Relaxed structures from a DFT study of the Ti vacancy on Si-terminated C54 TiSi2(111)

They can include metastable forms and reference structures, such as a clean host or a free molecule. Learned potentials proposed many of the starting structures, and made any amorphous part.

A slab (60 Si and 29 Ti atoms), relaxed in r2SCAN with the first 36 atoms held:
89
Lattice="7.1574 9.4709 0 -7.1147 9.4709 0 0 0 24" pbc="T T F"
Ti -1.157 2.704 6.5
Ti -4.715 7.44 6.5
Ti 0.043 7.44 6.5
Ti 4.8 7.44 6.5
Ti -3.515 12.175 6.5
Ti 1.243 12.175 6.5
Si 0.065 4.914 6.825
Si -3.492 9.65 6.825
Si 1.265 9.65 6.825
Si 6.023 9.65 6.825
Si -2.292 14.385 6.825
Si 2.465 14.385 6.825
Si 1.244 2.096 7.755
Si -2.313 6.831 7.755
Si 2.444 6.831 7.755
Si -1.113 11.567 7.755
Si 3.644 11.567 7.755
Si 0.087 16.302 7.755
Si -2.38 4.328 8.034
Si 2.377 4.328 8.034
Si -5.937 9.064 8.034
Si -1.18 9.064 8.034
Si 3.577 9.064 8.034
Si 0.02 13.799 8.034
Si -0.001 6.245 8.963
Si -3.559 10.981 8.963
Si 1.199 10.981 8.963
Si 5.956 10.981 8.963
Si -2.359 15.716 8.963
Si 2.399 15.716 8.963
Ti 0.021 3.72 9.289
Ti -3.536 8.455 9.289
Ti 1.221 8.455 9.289
Ti 5.979 8.455 9.289
Ti -2.336 13.191 9.289
Ti 2.421 13.191 9.289
Ti -2.376 5.64 10.214
Ti 2.379 5.643 10.204
Ti -5.942 10.393 10.191
Ti -1.155 10.384 10.24
Ti 3.566 10.378 10.201
Ti 0.035 15.113 10.211
Si 3.611 7.833 10.446
Si 4.792 12.567 10.414
Si -1.138 7.849 10.528
Si -4.694 12.57 10.472
Si 0.074 12.592 10.541
Si 1.258 17.314 10.479
Si 0.039 5.03 11.485
Si -3.51 9.787 11.502
Si 1.259 9.79 11.493
Si 5.985 9.789 11.477
Si -2.28 14.519 11.51
Si 2.415 14.545 11.557
Si -0.043 2.537 11.746
Si -3.589 7.298 11.727
Si -1.203 16.752 11.732
Si 1.148 7.268 11.754
Si -2.39 12.007 11.771
Si 2.431 12.051 11.859
Si -2.388 4.359 12.482
Si 2.372 4.449 12.505
Si -5.952 9.225 12.495
Si 3.537 9.153 12.475
Si 0.054 13.912 12.73
Si -1.202 9.123 12.756
Ti 0.009 11.377 13.048
Ti -1.221 6.58 13.074
Ti 3.553 6.666 13.134
Ti -4.761 11.415 13.111
Ti 1.185 16.241 13.062
Ti 4.781 11.35 13.167
Ti -0.008 3.846 13.908
Ti -3.557 8.569 13.912
Ti 1.202 8.614 13.913
Ti 5.947 8.604 13.89
Ti -2.387 13.347 13.936
Si -3.695 6.007 14.042
Si 2.316 11.095 14.127
Si -1.146 15.569 14.081
Si -0.03 1.386 14.213
Si 1.092 6.151 14.209
Si -2.514 10.863 14.314
Si -2.319 4.338 14.823
Si -5.884 8.926 14.837
Si 3.609 9.205 14.806
Si 2.397 4.26 14.858
Si -0.61 9.782 15.24
Si -0.879 12.106 15.497

A slab (60 Si and 29 Ti atoms), relaxed in r2SCAN with the first 36 atoms held:
89
Lattice="7.1574 9.4709 0 -7.1147 9.4709 0 0 0 24" pbc="T T F"
Ti -1.157 2.704 6.5
Ti -4.715 7.44 6.5
Ti 0.043 7.44 6.5
Ti 4.8 7.44 6.5
Ti -3.515 12.175 6.5
Ti 1.243 12.175 6.5
Si 0.065 4.914 6.825
Si -3.492 9.65 6.825
Si 1.265 9.65 6.825
Si 6.023 9.65 6.825
Si -2.292 14.385 6.825
Si 2.465 14.385 6.825
Si 1.244 2.096 7.755
Si -2.313 6.831 7.755
Si 2.444 6.831 7.755
Si -1.113 11.567 7.755
Si 3.644 11.567 7.755
Si 0.087 16.302 7.755
Si -2.38 4.328 8.034
Si 2.377 4.328 8.034
Si -5.937 9.064 8.034
Si -1.18 9.064 8.034
Si 3.577 9.064 8.034
Si 0.02 13.799 8.034
Si -0.001 6.245 8.963
Si -3.559 10.981 8.963
Si 1.199 10.981 8.963
Si 5.956 10.981 8.963
Si -2.359 15.716 8.963
Si 2.399 15.716 8.963
Ti 0.021 3.72 9.289
Ti -3.536 8.455 9.289
Ti 1.221 8.455 9.289
Ti 5.979 8.455 9.289
Ti -2.336 13.191 9.289
Ti 2.421 13.191 9.289
Ti -2.368 5.65 10.219
Ti 2.388 5.643 10.204
Ti -5.938 10.379 10.204
Ti -1.157 10.384 10.236
Ti 3.577 10.375 10.212
Ti 0.028 15.119 10.205
Si 4.785 12.572 10.416
Si 3.626 7.833 10.5
Si -1.13 7.855 10.54
Si -4.7 12.567 10.47
Si 0.065 12.599 10.531
Si 1.258 17.312 10.479
Si 2.449 14.593 11.383
Si 0.076 5.038 11.488
Si -3.508 9.781 11.508
Si 1.239 9.761 11.532
Si 5.977 9.789 11.505
Si -2.312 14.528 11.481
Si -0.047 2.529 11.744
Si 2.311 12.002 11.691
Si -3.559 7.28 11.787
Si 1.172 7.259 11.776
Si -2.393 12.006 11.764
Si -1.18 16.748 11.757
Si -2.252 4.383 12.443
Si 2.369 4.44 12.503
Si -5.938 9.178 12.516
Si 3.518 9.181 12.519
Si -0.08 13.957 12.701
Si -1.177 9.163 12.768
Ti 0.018 11.444 13.011
Ti -1.207 6.606 13.093
Ti 3.575 6.663 13.131
Ti -4.762 11.414 13.122
Ti 1.254 16.13 13.088
Ti 4.753 11.393 13.163
Si 2.325 13.499 13.639
Ti 0.006 3.833 13.904
Ti -3.556 8.637 13.937
Ti 1.253 8.604 13.945
Ti 5.947 8.605 13.918
Ti -2.381 13.379 13.908
Si -1.12 15.582 14.15
Si -0.063 1.386 14.184
Si 1.089 6.152 14.223
Si -2.433 10.899 14.267
Si -3.591 6.224 14.362
Si -2.321 4.358 14.801
Si 3.607 9.035 14.803
Si 2.411 4.27 14.857
Si -5.879 8.948 14.867
Si -0.471 9.917 15.255
Si -0.838 12.197 15.477

A slab (60 Si and 29 Ti atoms), relaxed in r2SCAN with the first 36 atoms held:
89
Lattice="7.1574 9.4709 0 -7.1147 9.4709 0 0 0 24" pbc="T T F"
Ti -1.157 2.704 6.5
Ti -4.715 7.44 6.5
Ti 0.043 7.44 6.5
Ti 4.8 7.44 6.5
Ti -3.515 12.175 6.5
Ti 1.243 12.175 6.5
Si 0.065 4.914 6.825
Si -3.492 9.65 6.825
Si 1.265 9.65 6.825
Si 6.023 9.65 6.825
Si -2.292 14.385 6.825
Si 2.465 14.385 6.825
Si 1.244 2.096 7.755
Si -2.313 6.831 7.755
Si 2.444 6.831 7.755
Si -1.113 11.567 7.755
Si 3.644 11.567 7.755
Si 0.087 16.302 7.755
Si -2.38 4.328 8.034
Si 2.377 4.328 8.034
Si -5.937 9.064 8.034
Si -1.18 9.064 8.034
Si 3.577 9.064 8.034
Si 0.02 13.799 8.034
Si -0.001 6.245 8.963
Si -3.559 10.981 8.963
Si 1.199 10.981 8.963
Si 5.956 10.981 8.963
Si -2.359 15.716 8.963
Si 2.399 15.716 8.963
Ti 0.021 3.72 9.289
Ti -3.536 8.455 9.289
Ti 1.221 8.455 9.289
Ti 5.979 8.455 9.289
Ti -2.336 13.191 9.289
Ti 2.421 13.191 9.289
Ti -2.377 5.649 10.219
Ti 2.38 5.645 10.197
Ti -5.938 10.384 10.2
Ti -1.168 10.383 10.23
Ti 3.562 10.39 10.203
Ti 0.022 15.118 10.195
Si 4.787 12.569 10.423
Si -1.131 7.849 10.518
Si 3.612 7.844 10.489
Si -4.709 12.572 10.463
Si 0.098 12.556 10.506
Si 1.26 17.309 10.469
Si 0.051 5.033 11.487
Si -3.513 9.798 11.503
Si 1.25 9.819 11.526
Si 5.971 9.785 11.484
Si -2.338 14.544 11.482
Si 2.445 14.562 11.534
Si -3.59 7.319 11.728
Si -1.202 16.759 11.735
Si -0.051 2.525 11.752
Si 1.158 7.278 11.754
Si -2.388 12.021 11.753
Si 2.406 12.038 11.882
Si -2.332 4.356 12.493
Si 2.371 4.449 12.503
Si -5.957 9.192 12.511
Si 3.493 9.199 12.501
Si -0.104 13.974 12.471
Si -1.178 9.163 12.705
Ti -1.211 6.598 13.076
Ti 3.575 6.673 13.132
Ti -4.776 11.412 13.11
Ti -0.017 11.459 13.071
Ti 1.181 16.172 13.124
Ti 4.802 11.348 13.157
Ti 0.01 3.842 13.9
Ti -3.537 8.567 13.922
Ti 1.252 8.603 13.927
Ti 5.94 8.608 13.894
Ti -2.378 13.363 13.929
Si -3.674 5.997 14.006
Si -0.041 1.383 14.232
Si 1.108 6.152 14.188
Si -2.46 10.874 14.151
Si -1.164 15.584 14.217
Si 0.345 13.776 14.742
Si -2.272 4.374 14.831
Si 3.607 9.041 14.781
Si 2.409 4.259 14.858
Si -5.856 8.949 14.858
Si -0.629 9.731 15.185
Si -0.985 12.005 15.701

A slab (60 Si and 29 Ti atoms), relaxed in r2SCAN with the first 36 atoms held:
89
Lattice="7.1574 9.4709 0 -7.1147 9.4709 0 0 0 24" pbc="T T F"
Ti -1.157 2.704 6.5
Ti -4.715 7.44 6.5
Ti 0.043 7.44 6.5
Ti 4.8 7.44 6.5
Ti -3.515 12.175 6.5
Ti 1.243 12.175 6.5
Si 0.065 4.914 6.825
Si -3.492 9.65 6.825
Si 1.265 9.65 6.825
Si 6.023 9.65 6.825
Si -2.292 14.385 6.825
Si 2.465 14.385 6.825
Si 1.244 2.096 7.755
Si -2.313 6.831 7.755
Si 2.444 6.831 7.755
Si -1.113 11.567 7.755
Si 3.644 11.567 7.755
Si 0.087 16.302 7.755
Si -2.38 4.328 8.034
Si 2.377 4.328 8.034
Si -5.937 9.064 8.034
Si -1.18 9.064 8.034
Si 3.577 9.064 8.034
Si 0.02 13.799 8.034
Si -0.001 6.245 8.963
Si -3.559 10.981 8.963
Si 1.199 10.981 8.963
Si 5.956 10.981 8.963
Si -2.359 15.716 8.963
Si 2.399 15.716 8.963
Ti 0.021 3.72 9.289
Ti -3.536 8.455 9.289
Ti 1.221 8.455 9.289
Ti 5.979 8.455 9.289
Ti -2.336 13.191 9.289
Ti 2.421 13.191 9.289
Ti -2.363 5.648 10.209
Ti 2.373 5.666 10.209
Ti -5.949 10.397 10.208
Ti -1.183 10.396 10.197
Ti 3.575 10.389 10.211
Ti 0.02 15.116 10.196
Si -1.127 7.834 10.45
Si 3.624 7.846 10.466
Si -4.704 12.584 10.458
Si 0.05 12.579 10.516
Si 4.806 12.582 10.473
Si 1.257 17.314 10.46
Si 0.067 5.091 11.501
Si -3.525 9.79 11.492
Si 1.183 9.818 11.456
Si 5.975 9.787 11.509
Si -2.324 14.527 11.507
Si 2.441 14.5 11.504
Si -3.599 7.264 11.735
Si -0.059 2.566 11.766
Si -2.407 12.013 11.773
Si -1.185 16.749 11.752
Si 1.227 7.362 11.87
Si 2.373 11.946 11.877
Si -1.251 9.178 12.434
Si -2.386 4.442 12.542
Si 2.355 4.454 12.505
Si -5.953 9.189 12.498
Si 3.477 9.173 12.476
Si 0.069 13.937 12.613
Ti -1.191 6.674 13.126
Ti -4.793 11.415 13.081
Ti -0.058 11.402 13.085
Ti 1.237 16.185 13.093
Ti 3.61 6.676 13.208
Ti 4.734 11.36 13.162
Ti 0.022 3.92 13.93
Ti -3.517 8.572 13.897
Ti 6.012 8.554 13.934
Ti 2.408 13.373 13.92
Ti -2.328 13.313 13.954
Si 1.182 6.332 14.117
Si -0.058 1.421 14.196
Si -3.585 6.097 14.179
Si -1.069 15.505 14.193
Si -2.638 10.888 14.282
Si -0.963 9.219 14.743
Si 3.728 9.295 14.699
Si 2.453 4.441 14.85
Si -5.821 8.998 14.841
Si -2.334 4.124 14.895
Si 0.116 13.435 15.024
Si -0.945 11.484 15.78

A slab (60 Si and 29 Ti atoms), relaxed in r2SCAN with the first 36 atoms held:
89
Lattice="7.1574 9.4709 0 -7.1147 9.4709 0 0 0 24" pbc="T T F"
Ti -1.157 2.704 6.5
Ti -4.715 7.44 6.5
Ti 0.043 7.44 6.5
Ti 4.8 7.44 6.5
Ti -3.515 12.175 6.5
Ti 1.243 12.175 6.5
Si 0.065 4.914 6.825
Si -3.492 9.65 6.825
Si 1.265 9.65 6.825
Si 6.023 9.65 6.825
Si -2.292 14.385 6.825
Si 2.465 14.385 6.825
Si 1.244 2.096 7.755
Si -2.313 6.831 7.755
Si 2.444 6.831 7.755
Si -1.113 11.567 7.755
Si 3.644 11.567 7.755
Si 0.087 16.302 7.755
Si -2.38 4.328 8.034
Si 2.377 4.328 8.034
Si -5.937 9.064 8.034
Si -1.18 9.064 8.034
Si 3.577 9.064 8.034
Si 0.02 13.799 8.034
Si -0.001 6.245 8.963
Si -3.559 10.981 8.963
Si 1.199 10.981 8.963
Si 5.956 10.981 8.963
Si -2.359 15.716 8.963
Si 2.399 15.716 8.963
Ti 0.021 3.72 9.289
Ti -3.536 8.455 9.289
Ti 1.221 8.455 9.289
Ti 5.979 8.455 9.289
Ti -2.336 13.191 9.289
Ti 2.421 13.191 9.289
Ti 2.384 5.649 10.211
Ti -2.369 5.658 10.206
Ti -5.933 10.391 10.2
Ti -1.156 10.376 10.248
Ti 3.581 10.393 10.207
Ti 0.012 15.122 10.194
Si -4.697 12.575 10.45
Si -2.334 3.111 10.471
Si 3.6 7.849 10.454
Si -1.129 7.851 10.54
Si 0.061 12.586 10.512
Si 1.252 17.317 10.451
Si 0.058 5.023 11.467
Si -3.497 9.779 11.497
Si 1.258 9.832 11.452
Si 6.023 9.805 11.474
Si -2.322 14.545 11.498
Si 2.42 14.52 11.493
Si -3.616 7.271 11.729
Si -1.176 16.771 11.737
Si -0.029 2.555 11.769
Si 1.133 7.254 11.768
Si -2.387 12.025 11.784
Si 2.409 11.975 11.859
Si -2.443 4.444 12.505
Si 2.375 4.412 12.486
Si -5.945 9.193 12.491
Si 3.724 9.186 12.454
Si 0.053 13.962 12.6
Si -1.32 9.176 12.7
Ti -1.241 6.604 13.012
Ti 3.576 6.702 13.144
Ti -4.758 11.396 13.113
Ti -0.006 11.426 13.058
Ti 4.802 11.432 13.101
Ti 1.229 16.198 13.102
Ti 0.044 3.991 13.913
Ti -3.6 8.593 13.889
Ti 5.954 8.625 13.906
Si 1.509 9.01 13.874
Ti 2.388 13.396 13.918
Ti -2.376 13.356 13.962
Si 1.065 6.617 14.144
Si -0.064 1.487 14.211
Si -3.597 6.13 14.218
Si -2.452 10.822 14.217
Si -1.129 15.571 14.186
Si 3.663 9.515 14.747
Si -2.323 4.174 14.846
Si 2.414 4.732 14.803
Si -5.885 9.049 14.841
Si 0.061 13.544 15.019
Si -0.867 11.541 15.663

A slab (60 Si and 29 Ti atoms), relaxed in r2SCAN with the first 36 atoms held:
89
Lattice="7.1574 9.4709 0 -7.1147 9.4709 0 0 0 24" pbc="T T F"
Ti -1.157 2.704 6.5
Ti -4.715 7.44 6.5
Ti 0.043 7.44 6.5
Ti 4.8 7.44 6.5
Ti -3.515 12.175 6.5
Ti 1.243 12.175 6.5
Si 0.065 4.914 6.825
Si -3.492 9.65 6.825
Si 1.265 9.65 6.825
Si 6.023 9.65 6.825
Si -2.292 14.385 6.825
Si 2.465 14.385 6.825
Si 1.244 2.096 7.755
Si -2.313 6.831 7.755
Si 2.444 6.831 7.755
Si -1.113 11.567 7.755
Si 3.644 11.567 7.755
Si 0.087 16.302 7.755
Si -2.38 4.328 8.034
Si 2.377 4.328 8.034
Si -5.937 9.064 8.034
Si -1.18 9.064 8.034
Si 3.577 9.064 8.034
Si 0.02 13.799 8.034
Si -0.001 6.245 8.963
Si -3.559 10.981 8.963
Si 1.199 10.981 8.963
Si 5.956 10.981 8.963
Si -2.359 15.716 8.963
Si 2.399 15.716 8.963
Ti 0.021 3.72 9.289
Ti -3.536 8.455 9.289
Ti 1.221 8.455 9.289
Ti 5.979 8.455 9.289
Ti -2.336 13.191 9.289
Ti 2.421 13.191 9.289
Ti -2.379 5.639 10.216
Ti 2.376 5.644 10.204
Ti -5.942 10.392 10.193
Ti -1.163 10.394 10.202
Ti 3.567 10.387 10.219
Ti 0.039 15.113 10.221
Si 4.794 12.57 10.423
Si -1.147 7.842 10.469
Si 3.618 7.832 10.454
Si -4.696 12.575 10.469
Si 0.086 12.589 10.521
Si 1.257 17.313 10.488
Si 0.039 5.028 11.502
Si -3.52 9.796 11.5
Si 1.267 9.781 11.484
Si 5.982 9.793 11.486
Si -2.275 14.515 11.51
Si 2.432 14.531 11.583
Si -3.583 7.304 11.725
Si -2.408 12.034 11.726
Si -1.213 16.759 11.735
Si -0.024 2.53 11.774
Si 1.151 7.262 11.755
Si 2.408 12.04 11.912
Si -2.351 4.364 12.498
Si 2.376 4.441 12.52
Si 3.516 9.146 12.482
Si -5.952 9.243 12.506
Si -1.195 9.155 12.544
Si 0.012 13.92 12.71
Ti -0.018 11.381 12.971
Ti -1.208 6.633 13.126
Ti 3.555 6.652 13.118
Ti 1.181 16.248 13.069
Ti -4.707 11.415 13.184
Ti 4.771 11.358 13.195
Ti 0.012 3.859 13.919
Ti -3.539 8.559 13.922
Ti 1.194 8.605 13.906
Ti 5.946 8.619 13.904
Ti -2.35 13.312 13.896
Si -3.744 5.959 14.008
Si -1.164 15.593 14.067
Si -0.023 1.404 14.244
Si 1.138 6.131 14.218
Si -2.224 10.761 14.18
Si 2.257 11.09 14.245
Si -2.294 4.381 14.849
Si -5.876 8.942 14.848
Si 3.617 9.215 14.81
Si 2.454 4.228 14.868
Si -1.159 8.601 14.928
Si 0.139 10.6 15.522

A slab (60 Si and 29 Ti atoms), relaxed in r2SCAN with the first 36 atoms held:
89
Lattice="7.1574 9.4709 0 -7.1147 9.4709 0 0 0 24" pbc="T T F"
Ti -1.157 2.704 6.5
Ti -4.715 7.44 6.5
Ti 0.043 7.44 6.5
Ti 4.8 7.44 6.5
Ti -3.515 12.175 6.5
Ti 1.243 12.175 6.5
Si 0.065 4.914 6.825
Si -3.492 9.65 6.825
Si 1.265 9.65 6.825
Si 6.023 9.65 6.825
Si -2.292 14.385 6.825
Si 2.465 14.385 6.825
Si 1.244 2.096 7.755
Si -2.313 6.831 7.755
Si 2.444 6.831 7.755
Si -1.113 11.567 7.755
Si 3.644 11.567 7.755
Si 0.087 16.302 7.755
Si -2.38 4.328 8.034
Si 2.377 4.328 8.034
Si -5.937 9.064 8.034
Si -1.18 9.064 8.034
Si 3.577 9.064 8.034
Si 0.02 13.799 8.034
Si -0.001 6.245 8.963
Si -3.559 10.981 8.963
Si 1.199 10.981 8.963
Si 5.956 10.981 8.963
Si -2.359 15.716 8.963
Si 2.399 15.716 8.963
Ti 0.021 3.72 9.289
Ti -3.536 8.455 9.289
Ti 1.221 8.455 9.289
Ti 5.979 8.455 9.289
Ti -2.336 13.191 9.289
Ti 2.421 13.191 9.289
Ti -2.354 5.638 10.224
Ti 2.371 5.662 10.196
Ti -5.948 10.374 10.204
Ti -1.159 10.393 10.211
Ti 3.567 10.401 10.238
Ti -0.001 15.148 10.155
Si -4.724 12.579 10.427
Si 0.08 12.604 10.433
Si -1.112 7.833 10.502
Si 3.614 7.853 10.474
Si 4.814 12.587 10.534
Si 1.26 17.308 10.479
Si 2.381 14.577 11.431
Si 0.108 5.08 11.493
Si -3.579 9.782 11.506
Si 1.241 9.816 11.511
Si 5.982 9.76 11.504
Si -2.385 14.549 11.451
Si -2.488 12.036 11.709
Si -0.039 2.528 11.768
Si -3.567 7.233 11.776
Si -1.174 16.73 11.766
Si 1.237 7.323 11.854
Si 2.327 12.027 11.903
Si -0.148 14.029 12.415
Si 2.36 4.427 12.483
Si -5.944 9.186 12.525
Si -1.377 9.205 12.506
Si 3.471 9.165 12.553
Si -2.137 4.403 12.675
Ti -0.184 11.468 12.822
Ti -1.165 6.699 13.051
Ti 4.79 11.333 13.112
Ti 1.225 16.129 13.132
Ti 3.606 6.63 13.193
Ti -4.736 11.412 13.172
Ti 0.114 3.87 13.907
Ti -3.515 8.507 13.928
Ti 5.978 8.542 13.929
Ti -2.285 13.297 13.911
Si 1.185 6.287 14.125
Si -3.424 5.978 14.179
Si 3.274 13.13 14.201
Si -1.051 15.49 14.227
Si -0.053 1.394 14.251
Si -2.334 10.764 14.295
Ti 1.87 10.961 14.385
Si 0.643 13.501 14.518
Si -0.266 9.313 14.59
Si 2.499 4.392 14.823
Si 3.725 9.253 14.836
Si -5.835 8.964 14.87
Si -0.502 11.677 15.543

A slab (60 Si and 29 Ti atoms), relaxed in r2SCAN with the first 36 atoms held:
89
Lattice="7.1574 9.4709 0 -7.1147 9.4709 0 0 0 24" pbc="T T F"
Ti -1.157 2.704 6.5
Ti -4.715 7.44 6.5
Ti 0.043 7.44 6.5
Ti 4.8 7.44 6.5
Ti -3.515 12.175 6.5
Ti 1.243 12.175 6.5
Si 0.065 4.914 6.825
Si -3.492 9.65 6.825
Si 1.265 9.65 6.825
Si 6.023 9.65 6.825
Si -2.292 14.385 6.825
Si 2.465 14.385 6.825
Si 1.244 2.096 7.755
Si -2.313 6.831 7.755
Si 2.444 6.831 7.755
Si -1.113 11.567 7.755
Si 3.644 11.567 7.755
Si 0.087 16.302 7.755
Si -2.38 4.328 8.034
Si 2.377 4.328 8.034
Si -5.937 9.064 8.034
Si -1.18 9.064 8.034
Si 3.577 9.064 8.034
Si 0.02 13.799 8.034
Si -0.001 6.245 8.963
Si -3.559 10.981 8.963
Si 1.199 10.981 8.963
Si 5.956 10.981 8.963
Si -2.359 15.716 8.963
Si 2.399 15.716 8.963
Ti 0.021 3.72 9.289
Ti -3.536 8.455 9.289
Ti 1.221 8.455 9.289
Ti 5.979 8.455 9.289
Ti -2.336 13.191 9.289
Ti 2.421 13.191 9.289
Ti -2.371 5.649 10.207
Ti 2.372 5.67 10.206
Ti -5.931 10.388 10.207
Ti -1.178 10.38 10.207
Ti 3.584 10.379 10.219
Ti 0.022 15.117 10.205
Si -1.127 7.825 10.462
Si 3.598 7.855 10.494
Si -4.712 12.589 10.464
Si 0.055 12.566 10.473
Si 4.82 12.574 10.488
Si 1.257 17.31 10.461
Si 0.039 5.086 11.491
Si -3.515 9.771 11.507
Si 1.241 9.818 11.525
Si 6 9.785 11.501
Si -2.313 14.494 11.468
Si 2.432 14.552 11.495
Si 2.36 12.096 11.674
Si -0.036 2.56 11.751
Si -3.577 7.273 11.765
Si -2.405 11.994 11.765
Si -1.169 16.717 11.782
Si 1.206 7.331 11.892
Si -1.244 9.173 12.443
Si 2.322 4.421 12.543
Si -2.395 4.48 12.527
Si -5.976 9.159 12.507
Si -0.021 13.923 12.484
Si 3.704 9.121 12.668
Ti 3.594 6.609 13.007
Ti -4.758 11.374 13.143
Ti -0.054 11.419 13.138
Ti 4.751 11.446 13.08
Ti -1.175 6.678 13.154
Ti 1.202 16.132 13.159
Si 2.306 10.775 13.761
Ti -0.007 3.892 13.927
Ti -3.54 8.585 13.932
Ti 5.978 8.593 13.894
Ti 2.379 13.315 13.907
Ti -2.428 13.364 13.906
Si 1.331 6.109 14.115
Si -0.107 1.397 14.161
Si -3.597 6.112 14.195
Si -2.425 10.885 14.265
Si -1.415 15.691 14.544
Si -0.956 9.102 14.716
Si 0.049 13.806 14.806
Si 2.33 3.853 14.932
Si -2.355 4.149 14.873
Si -5.871 8.997 14.851
Si 3.473 5.848 15.584

A slab (80 Si and 40 Ti atoms), relaxed in r2SCAN with the first 48 atoms held:
120
Lattice="-1.1573 14.2064 0 -13.072 4.7355 0 0 0 24" pbc="T T F"
Ti -5.915 2.704 6.5
Ti -1.157 2.704 6.5
Ti -9.472 7.44 6.5
Ti -4.715 7.44 6.5
Ti -13.029 12.175 6.5
Ti -8.272 12.175 6.5
Ti -3.515 12.175 6.5
Ti -11.829 16.911 6.5
Si -9.449 4.914 6.825
Si -4.692 4.914 6.825
Si -13.007 9.65 6.825
Si -8.249 9.65 6.825
Si -3.492 9.65 6.825
Si -11.807 14.385 6.825
Si -7.049 14.385 6.825
Si -2.292 14.385 6.825
Si -3.513 2.096 7.755
Si -11.828 6.831 7.755
Si -7.071 6.831 7.755
Si -2.313 6.831 7.755
Si -10.628 11.567 7.755
Si -5.871 11.567 7.755
Si -1.113 11.567 7.755
Si -9.428 16.302 7.755
Si -11.895 4.328 8.034
Si -7.137 4.328 8.034
Si -2.38 4.328 8.034
Si -10.695 9.064 8.034
Si -5.937 9.064 8.034
Si -1.18 9.064 8.034
Si -9.495 13.799 8.034
Si -4.737 13.799 8.034
Si -1.201 1.51 8.963
Si -9.516 6.245 8.963
Si -4.759 6.245 8.963
Si -13.073 10.981 8.963
Si -8.316 10.981 8.963
Si -3.559 10.981 8.963
Si -11.873 15.716 8.963
Si -7.116 15.716 8.963
Ti -9.493 3.72 9.289
Ti -4.736 3.72 9.289
Ti -13.051 8.455 9.289
Ti -8.293 8.455 9.289
Ti -3.536 8.455 9.289
Ti -11.851 13.191 9.289
Ti -7.093 13.191 9.289
Ti -2.336 13.191 9.289
Ti -11.894 5.649 10.206
Ti -7.137 5.649 10.206
Ti -2.379 5.649 10.206
Ti -10.694 10.384 10.206
Ti -5.937 10.384 10.206
Ti -1.179 10.384 10.206
Ti -9.494 15.12 10.206
Ti -4.737 15.12 10.206
Si -7.102 3.104 10.473
Si -2.344 3.104 10.473
Si -10.659 7.839 10.473
Si -5.902 7.839 10.473
Si -1.144 7.839 10.473
Si -9.459 12.575 10.473
Si -4.702 12.575 10.473
Si -13.016 17.31 10.473
Si -9.473 5.052 11.5
Si -4.715 5.052 11.5
Si -13.03 9.787 11.5
Si -8.273 9.787 11.5
Si -3.515 9.787 11.5
Si -11.83 14.523 11.5
Si -7.073 14.523 11.5
Si -2.315 14.523 11.5
Si -4.784 2.54 11.768
Si -13.099 7.276 11.768
Si -8.342 7.276 11.768
Si -3.584 7.276 11.768
Si -11.899 12.011 11.768
Si -7.142 12.011 11.768
Si -2.384 12.011 11.768
Si -10.699 16.747 11.768
Si -11.899 4.446 12.523
Si -7.142 4.446 12.523
Si -2.385 4.446 12.523
Si -10.699 9.181 12.523
Si -5.942 9.181 12.523
Si -1.185 9.181 12.523
Si -9.499 13.916 12.523
Si -4.742 13.916 12.523
Ti -2.384 1.933 13.154
Ti -10.698 6.668 13.154
Ti -5.941 6.668 13.154
Ti -1.184 6.668 13.154
Ti -9.498 11.404 13.154
Ti -4.741 11.404 13.154
Ti -13.056 16.139 13.154
Ti -8.298 16.139 13.154
Ti -9.512 3.891 13.914
Ti -4.755 3.891 13.914
Ti -13.07 8.627 13.914
Ti -8.312 8.627 13.914
Ti -3.555 8.627 13.914
Ti -11.87 13.362 13.914
Ti -7.113 13.362 13.914
Ti -2.355 13.362 13.914
Si -13.124 6.162 14.232
Si -8.367 6.162 14.232
Si -3.609 6.162 14.232
Si -11.924 10.897 14.232
Si -7.167 10.897 14.232
Si -2.409 10.897 14.232
Si -10.724 15.633 14.232
Si -5.967 15.633 14.232
Si -7.073 4.255 14.87
Si -2.315 4.255 14.87
Si -10.63 8.991 14.87
Si -5.873 8.991 14.87
Si -1.115 8.991 14.87
Si -9.43 13.726 14.87
Si -4.673 13.726 14.87
Si -12.987 18.462 14.87
